Relaxed structures from a DFT study of the reaction O-H* + Si(OEt)4 → O-Si(OEt)3* + EtOH (first ligand exchange) on hydroxylated monoclinic HfO2(-111), with 2.3 terminal OH and 2.3 bridging OH per nm²

They can include metastable forms and reference structures, such as a clean host or a free molecule. Learned potentials proposed many of the starting structures, and made any amorphous part.

A slab (C6H26Hf36O81Si), relaxed in r2SCAN+rVV10 with the first 45 atoms held:
150
Lattice="11.8704 0 0 -4.9449 11.0328 0 0 0 30" pbc="T T F"
H 5.751 0.775 6.004
H 0.148 4.439 6
H 6.411 8.122 6.001
O 6.536 0.742 6.556
O 0.933 4.409 6.553
O 7.196 8.091 6.554
H 7.313 2.317 6.789
H 1.708 5.995 6.787
H -3.897 9.674 6.787
O 7.827 3.063 7.194
O 2.221 6.74 7.193
O -3.384 10.418 7.194
O 10.59 0.437 7.717
O 4.985 4.115 7.717
O -0.62 7.793 7.717
O 4.18 0.523 7.891
O -1.425 4.201 7.891
O 4.84 7.878 7.891
O 1.743 1.992 8.309
Hf 9.5 2.307 8.263
O 8.008 5.67 8.308
Hf 3.895 5.984 8.263
O 2.403 9.348 8.307
Hf -1.71 9.662 8.263
Hf 6.26 0.164 8.485
O 8.253 0.694 8.528
Hf 3.756 2.563 8.468
Hf 0.655 3.841 8.484
O 2.648 4.372 8.528
Hf -1.849 6.241 8.467
Hf 6.92 7.519 8.484
O -2.957 8.05 8.527
Hf 4.416 9.918 8.467
Hf 0.508 0.409 8.787
Hf 6.774 4.087 8.787
Hf 1.168 7.764 8.787
O 5.817 2.115 9.188
O 0.213 5.793 9.187
O 6.478 9.47 9.187
O -0.555 2.245 9.378
O 5.71 5.923 9.378
O 0.105 9.6 9.378
O 8.502 3.201 9.729
O 2.897 6.879 9.728
O -2.708 10.556 9.728
O 3.698 2.762 10.431
O -1.908 6.447 10.437
O 4.361 10.121 10.434
O 6.609 0.144 10.79
O 1.007 3.827 10.786
O 7.282 7.504 10.799
O 0.207 0.295 10.941
O 6.471 3.979 10.937
O 0.864 7.66 10.945
Hf 5.494 1.976 11.29
Hf -0.122 5.663 11.308
Hf 6.153 9.33 11.291
Hf -0.267 2.277 11.538
Hf 6 5.959 11.543
O 4.224 0.414 11.62
O -1.384 4.084 11.607
O 4.885 7.77 11.607
Hf 0.387 9.635 11.587
O 9.626 1.674 11.674
Hf 8.512 3.487 11.749
O 4.021 5.365 11.671
Hf 2.903 7.179 11.748
O -1.588 9.035 11.694
Hf -2.688 10.853 11.75
Hf 8.358 0.117 11.981
Hf 2.756 3.805 11.968
Hf -2.824 7.452 12.01
O 1.773 1.795 12.348
O 8.035 5.463 12.361
O 2.426 9.157 12.359
O 7.228 1.946 12.5
O 1.631 5.635 12.504
O -3.971 9.306 12.515
O 4.556 3.014 12.834
O 5.207 10.345 12.85
O -1.059 6.649 12.869
O -0.274 2.543 13.568
O 5.99 6.233 13.577
O 0.354 9.885 13.623
O 8.801 3.489 13.902
O 3.214 7.198 13.909
O -2.39 10.903 13.948
O 2.427 3.682 14.055
O -3.166 7.323 14.118
O 3.093 11.03 14.081
Hf 1.477 1.698 14.494
Hf 7.743 5.349 14.498
Hf 2.107 9.038 14.502
Hf -3.663 9.316 14.731
O 5.598 1.424 14.778
Hf 7.59 1.931 14.807
Hf 4.5 3.251 14.788
O 0.001 5.049 14.797
Hf 1.993 5.608 14.79
O 6.255 8.761 14.781
Hf 5.133 10.572 14.809
Hf -1.105 6.817 14.907
O 0.226 0.114 14.973
Hf -1.268 3.432 15.041
O 6.513 3.788 14.999
Hf 4.998 7.151 15.035
O 0.917 7.43 14.986
Hf -0.602 10.904 15.151
O 9.663 1.562 15.43
O 4.07 5.265 15.415
O -1.566 8.929 15.403
O 3.264 1.755 15.549
O 9.508 5.239 15.563
O 3.921 9.015 15.567
O 0.426 2.697 16.102
O 6.7 6.4 16.107
O 1.172 10.08 16.076
H 0.951 3.454 16.482
H 7.238 7.119 16.498
H 1.679 10.806 16.516
O 1.757 4.96 16.721
O -3.622 8.78 16.696
O 7.322 1.389 16.757
O -1.185 7.364 17.085
H 2.578 4.903 17.216
Si -2.055 8.852 17.188
O -1.354 10.441 17.161
H 8.127 1.363 17.281
H -0.38 5.613 17.741
H 2.244 1.658 17.868
H 4.649 0.96 17.966
H 1.296 7.435 17.996
C -0.659 6.575 18.174
C 3.849 0.286 18.288
C 2.61 1.045 18.691
C 0.555 7.244 18.773
H -1.443 6.418 18.914
H 8.293 7.284 18.864
O -2.219 8.863 18.853
H 1.825 0.352 18.993
H 7.018 9.419 18.995
H -0.719 10.702 19.103
H 0.281 8.186 19.248
H 2.84 1.697 19.537
H 1.003 6.588 19.523
C -3.229 8.108 19.503
C 7.463 8.978 19.889
H -2.783 7.659 20.399
H 6.703 8.386 20.404
H -4.088 9.781 20.556

A slab (C6H26Hf36O81Si), relaxed in r2SCAN+rVV10 with the first 45 atoms held:
150
Lattice="11.8704 0 0 -4.9449 11.0328 0 0 0 30" pbc="T T F"
H 5.751 0.775 6.004
H 0.148 4.439 6
H 6.411 8.122 6.001
O 6.536 0.742 6.556
O 0.933 4.409 6.553
O 7.196 8.091 6.554
H 7.313 2.317 6.789
H 1.708 5.995 6.787
H -3.897 9.674 6.787
O 7.827 3.063 7.194
O 2.221 6.74 7.193
O -3.384 10.418 7.194
O 10.59 0.437 7.717
O 4.985 4.115 7.717
O -0.62 7.793 7.717
O 4.18 0.523 7.891
O -1.425 4.201 7.891
O 4.84 7.878 7.891
O 1.743 1.992 8.309
Hf 9.5 2.307 8.263
O 8.008 5.67 8.308
Hf 3.895 5.984 8.263
O 2.403 9.348 8.307
Hf -1.71 9.662 8.263
Hf 6.26 0.164 8.485
O 8.253 0.694 8.528
Hf 3.756 2.563 8.468
Hf 0.655 3.841 8.484
O 2.648 4.372 8.528
Hf -1.849 6.241 8.467
Hf 6.92 7.519 8.484
O -2.957 8.05 8.527
Hf 4.416 9.918 8.467
Hf 0.508 0.409 8.787
Hf 6.774 4.087 8.787
Hf 1.168 7.764 8.787
O 5.817 2.115 9.188
O 0.213 5.793 9.187
O 6.478 9.47 9.187
O -0.555 2.245 9.378
O 5.71 5.923 9.378
O 0.105 9.6 9.378
O 8.502 3.201 9.729
O 2.897 6.879 9.728
O -2.708 10.556 9.728
O 3.698 2.762 10.431
O -1.908 6.447 10.437
O 4.361 10.12 10.434
O 6.609 0.145 10.79
O 1.007 3.827 10.786
O 7.282 7.504 10.799
O 0.207 0.296 10.941
O 6.471 3.979 10.937
O 0.864 7.66 10.945
Hf 5.494 1.976 11.291
Hf -0.122 5.662 11.308
Hf 6.153 9.33 11.291
Hf -0.267 2.277 11.539
Hf 6 5.959 11.543
O 4.224 0.414 11.62
O -1.383 4.084 11.608
O 4.885 7.77 11.607
Hf 0.387 9.635 11.588
O 9.627 1.674 11.675
Hf 8.512 3.488 11.749
O 4.021 5.365 11.672
Hf 2.903 7.179 11.749
O -1.588 9.035 11.695
Hf -2.688 10.853 11.75
Hf 8.358 0.118 11.981
Hf 2.756 3.804 11.968
Hf -2.824 7.452 12.01
O 1.774 1.795 12.349
O 8.035 5.463 12.361
O 2.426 9.157 12.358
O 7.228 1.946 12.501
O 1.631 5.634 12.503
O -3.971 9.307 12.515
O 4.557 3.013 12.835
O 5.207 10.345 12.849
O -1.06 6.649 12.868
O -0.274 2.543 13.569
O 5.991 6.232 13.577
O 0.353 9.885 13.623
O 8.802 3.49 13.903
O 3.217 7.198 13.908
O -2.39 10.903 13.949
O 2.428 3.682 14.056
O -3.169 7.323 14.117
O 3.093 11.031 14.081
Hf 1.477 1.698 14.495
Hf 7.744 5.349 14.498
Hf 2.107 9.038 14.502
Hf -3.662 9.316 14.729
O 5.597 1.423 14.78
Hf 7.59 1.931 14.808
Hf 4.501 3.251 14.789
O 0.002 5.048 14.796
Hf 1.994 5.608 14.79
O 6.255 8.761 14.781
Hf 5.133 10.572 14.809
Hf -1.102 6.819 14.905
O 0.226 0.114 14.973
Hf -1.268 3.434 15.041
O 6.514 3.788 15
Hf 4.998 7.151 15.035
O 0.919 7.43 14.977
Hf -0.603 10.902 15.151
O 9.663 1.562 15.431
O 4.07 5.265 15.416
O -1.57 8.923 15.4
O 3.263 1.755 15.55
O 9.509 5.243 15.564
O 3.922 9.016 15.567
O 0.426 2.698 16.104
O 6.7 6.4 16.108
O 1.171 10.079 16.076
H 0.95 3.455 16.482
H 7.237 7.121 16.498
H 1.68 10.804 16.515
O 1.753 4.965 16.721
O -3.625 8.791 16.699
O 7.322 1.387 16.758
O -1.157 7.372 17.084
H 2.572 4.91 17.221
Si -2.059 8.834 17.19
O -1.359 10.434 17.157
H 8.127 1.362 17.281
H -0.485 5.556 17.712
H 2.325 1.69 17.877
H 4.703 0.904 17.979
C -0.749 6.51 18.17
H 1.251 7.274 18.166
C 3.877 0.256 18.291
C 2.669 1.063 18.699
H -1.596 6.371 18.842
H 7.682 6.919 18.931
C 0.447 7.093 18.88
O -2.215 8.777 18.853
H 1.852 0.411 19.006
H -4.18 9.416 18.996
H -0.717 10.651 19.101
H 0.181 8.028 19.375
H 2.929 1.704 19.545
H 0.808 6.388 19.633
C -3.44 8.842 19.564
C 7.881 7.461 19.859
H 6.944 7.535 20.417
H 8.587 6.88 20.455
H -3.244 9.377 20.501

A slab (C6H26Hf36O81Si), relaxed in r2SCAN+rVV10 with the first 45 atoms held:
150
Lattice="11.8704 0 0 -4.9449 11.0328 0 0 0 30" pbc="T T F"
H 5.751 0.775 6.004
H 0.148 4.439 6
H 6.411 8.122 6.001
O 6.536 0.742 6.556
O 0.933 4.409 6.553
O 7.196 8.091 6.554
H 7.313 2.317 6.789
H 1.708 5.995 6.787
H -3.897 9.674 6.787
O 7.827 3.063 7.194
O 2.221 6.74 7.193
O -3.384 10.418 7.194
O 10.59 0.437 7.717
O 4.985 4.115 7.717
O -0.62 7.793 7.717
O 4.18 0.523 7.891
O -1.425 4.201 7.891
O 4.84 7.878 7.891
O 1.743 1.992 8.309
Hf 9.5 2.307 8.263
O 8.008 5.67 8.308
Hf 3.895 5.984 8.263
O 2.403 9.348 8.307
Hf -1.71 9.662 8.263
Hf 6.26 0.164 8.485
O 8.253 0.694 8.528
Hf 3.756 2.563 8.468
Hf 0.655 3.841 8.484
O 2.648 4.372 8.528
Hf -1.849 6.241 8.467
Hf 6.92 7.519 8.484
O -2.957 8.05 8.527
Hf 4.416 9.918 8.467
Hf 0.508 0.409 8.787
Hf 6.774 4.087 8.787
Hf 1.168 7.764 8.787
O 5.817 2.116 9.188
O 0.213 5.793 9.187
O 6.478 9.47 9.187
O -0.556 2.245 9.378
O 5.71 5.923 9.378
O 0.104 9.6 9.378
O 8.502 3.201 9.728
O 2.897 6.879 9.728
O -2.708 10.556 9.728
O 3.698 2.762 10.431
O -1.909 6.446 10.436
O 4.361 10.12 10.434
O 6.609 0.144 10.79
O 1.007 3.826 10.786
O 7.282 7.504 10.799
O 0.208 0.295 10.941
O 6.472 3.98 10.937
O 0.865 7.661 10.945
Hf 5.494 1.975 11.29
Hf -0.122 5.663 11.308
Hf 6.153 9.329 11.291
Hf -0.268 2.277 11.538
Hf 6 5.96 11.543
O 4.224 0.415 11.619
O -1.384 4.084 11.607
O 4.885 7.771 11.607
Hf 0.386 9.635 11.59
O 9.626 1.674 11.674
Hf 8.511 3.488 11.749
O 4.022 5.365 11.672
Hf 2.902 7.179 11.749
O -1.588 9.035 11.695
Hf -2.689 10.852 11.75
Hf 8.357 0.117 11.981
Hf 2.756 3.805 11.968
Hf -2.823 7.452 12.01
O 1.774 1.794 12.349
O 8.036 5.464 12.362
O 2.424 9.157 12.36
O 7.227 1.946 12.501
O 1.631 5.635 12.501
O -3.971 9.306 12.516
O 4.558 3.013 12.834
O 5.207 10.346 12.848
O -1.059 6.648 12.866
O -0.274 2.542 13.568
O 5.991 6.232 13.577
O 0.352 9.89 13.626
O 8.802 3.489 13.901
O 3.216 7.199 13.909
O -2.39 10.9 13.951
O 2.427 3.684 14.054
O -3.161 7.326 14.118
O 3.092 11.03 14.081
Hf 1.475 1.697 14.494
Hf 7.743 5.349 14.498
Hf 2.103 9.038 14.503
Hf -3.663 9.314 14.733
O 5.597 1.425 14.79
Hf 7.592 1.93 14.807
Hf 4.502 3.254 14.787
O 0.002 5.047 14.794
Hf 1.994 5.608 14.79
O 6.255 8.761 14.777
Hf 5.132 10.571 14.808
Hf -1.102 6.816 14.907
O 0.226 0.111 14.977
Hf -1.268 3.433 15.04
O 6.515 3.788 14.999
Hf 4.998 7.152 15.035
O 0.918 7.429 14.978
Hf -0.607 10.908 15.158
O 9.666 1.561 15.427
O 4.07 5.266 15.416
O -1.552 8.928 15.417
O 3.261 1.76 15.543
O 9.509 5.238 15.562
O 3.92 9.016 15.567
O 0.426 2.696 16.102
O 6.701 6.401 16.105
O 1.159 10.072 16.081
H 0.952 3.449 16.485
H 7.241 7.121 16.494
H 1.673 10.791 16.523
O 1.751 4.971 16.721
O -3.626 8.756 16.691
O 7.339 1.382 16.757
O -1.182 7.352 17.08
H 2.569 4.923 17.225
Si -2.059 8.843 17.183
O -1.434 10.475 17.163
H 8.151 1.355 17.27
H -0.502 5.542 17.715
H 3.235 1.354 17.814
C -0.765 6.5 18.168
H 1.228 7.282 18.151
C 3.437 0.385 18.269
H 5.568 0.705 18.439
H -1.605 6.35 18.847
O -2.21 8.825 18.848
H 2.591 0.095 18.887
C 0.435 7.084 18.873
H 8.152 7.392 18.894
H 7.1 9.647 18.98
C 4.724 0.39 19.056
H 0.168 8.01 19.382
C -3.288 8.189 19.515
H -0.021 10.431 19.462
H 0.811 6.371 19.61
H 4.635 1.091 19.889
C 7.502 9.186 19.883
H -2.883 7.717 20.418
H 6.688 8.691 20.417
H -3.962 9.968 20.527

A slab (C6H26Hf36O81Si), relaxed in r2SCAN+rVV10 with the first 45 atoms held:
150
Lattice="11.8704 0 0 -4.9449 11.0328 0 0 0 30" pbc="T T F"
H 5.751 0.775 6.004
H 0.148 4.439 6
H 6.411 8.122 6.001
O 6.536 0.742 6.556
O 0.933 4.409 6.553
O 7.196 8.091 6.554
H 7.313 2.317 6.789
H 1.708 5.995 6.787
H -3.897 9.674 6.787
O 7.827 3.063 7.194
O 2.221 6.74 7.193
O -3.384 10.418 7.194
O 10.59 0.437 7.717
O 4.985 4.115 7.717
O -0.62 7.793 7.717
O 4.18 0.523 7.891
O -1.425 4.201 7.891
O 4.84 7.878 7.891
O 1.743 1.992 8.309
Hf 9.5 2.307 8.263
O 8.008 5.67 8.308
Hf 3.895 5.984 8.263
O 2.403 9.348 8.307
Hf -1.71 9.662 8.263
Hf 6.26 0.164 8.485
O 8.253 0.694 8.528
Hf 3.756 2.563 8.468
Hf 0.655 3.841 8.484
O 2.648 4.372 8.528
Hf -1.849 6.241 8.467
Hf 6.92 7.519 8.484
O -2.957 8.05 8.527
Hf 4.416 9.918 8.467
Hf 0.508 0.409 8.787
Hf 6.774 4.087 8.787
Hf 1.168 7.764 8.787
O 5.817 2.116 9.188
O 0.213 5.793 9.187
O 6.478 9.47 9.187
O -0.556 2.245 9.378
O 5.71 5.923 9.378
O 0.104 9.6 9.378
O 8.502 3.201 9.728
O 2.897 6.879 9.728
O -2.708 10.556 9.728
O 3.707 2.767 10.439
O -1.895 6.451 10.425
O 4.352 10.131 10.433
O 6.619 0.162 10.81
O 1.016 3.816 10.796
O 7.281 7.529 10.785
O 0.205 0.305 10.943
O 6.462 3.967 10.947
O 0.864 7.66 10.947
Hf 5.503 1.983 11.293
Hf -0.102 5.65 11.295
Hf 6.138 9.334 11.271
Hf 6.002 5.965 11.535
O 4.225 0.415 11.574
Hf -0.29 2.286 11.59
O -1.385 4.088 11.558
O 4.874 7.766 11.566
Hf 0.386 9.64 11.594
O 9.607 1.677 11.688
O 4.03 5.339 11.704
O -1.581 9.047 11.724
Hf -2.68 10.884 11.737
Hf 8.516 3.523 11.751
Hf 2.908 7.164 11.762
Hf 8.355 0.118 12.005
Hf 2.752 3.785 11.987
Hf -2.821 7.445 11.968
O 8.025 5.5 12.318
O 1.755 1.799 12.369
O 2.411 9.144 12.361
O 1.629 5.619 12.51
O -3.972 9.335 12.503
O 7.23 1.957 12.573
O -1.046 6.632 12.84
O 5.186 10.321 12.832
O 4.534 2.906 12.879
O 5.987 6.287 13.543
O -0.297 2.574 13.62
O 0.378 9.99 13.645
O 8.866 3.556 13.838
O 3.214 7.19 13.918
O -2.358 10.917 13.932
O 2.425 3.679 14.077
O -3.134 7.366 14.052
O 3.042 10.993 14.112
Hf 1.428 1.725 14.513
Hf 7.706 5.446 14.531
Hf 2.15 9.021 14.494
Hf -3.65 9.339 14.599
O 6.291 8.759 14.74
Hf 7.691 2.023 14.751
Hf 4.513 3.253 14.818
O 6.5 3.81 14.82
Hf 1.985 5.598 14.798
Hf -1.081 6.808 14.85
Hf 5.131 10.512 14.79
O -0.02 5.035 14.852
O 0.26 0.084 15.006
O 0.915 7.434 14.956
Hf 5.076 7.114 15.093
O 5.728 1.448 15.169
O 9.708 1.428 15.196
Hf -1.394 3.443 15.19
Hf -0.593 10.931 15.183
O 4.073 5.228 15.421
O 3.265 1.735 15.548
O -1.63 8.944 15.454
O -2.363 5.362 15.555
O 3.936 8.972 15.597
O 6.734 6.429 16.04
O 1.094 9.94 16.14
O 0.396 2.687 16.153
O 8.582 3.031 16.464
H 0.915 3.441 16.525
H 7.65 7.697 16.618
O -3.68 8.564 16.653
O 1.772 5.024 16.756
H 0.913 9.312 16.847
H 8.145 3.793 16.858
O -1.055 7.398 17.103
H 2.617 4.954 17.208
Si -2.067 8.758 17.174
O -1.518 10.417 17.205
H -0.411 5.563 17.707
H 5.267 1.276 17.766
H 2.755 1.145 18.002
C -0.72 6.494 18.182
C 3.4 0.321 18.311
H 1.287 7.22 18.351
C 4.796 0.802 18.63
H -1.609 6.328 18.79
O -2.339 8.638 18.817
C 0.418 7.062 18.993
H 0.488 11.008 18.952
H -4.004 9.845 19.133
H 7.571 8.11 19.194
H -1.98 10.845 19.167
H 4.752 1.535 19.438
H 0.122 8 19.466
C -3.577 8.888 19.465
H 0.707 6.357 19.775
C -3.352 8.899 20.96
H -2.648 9.685 21.242
H -2.941 7.943 21.289
H 7.578 9.074 21.487
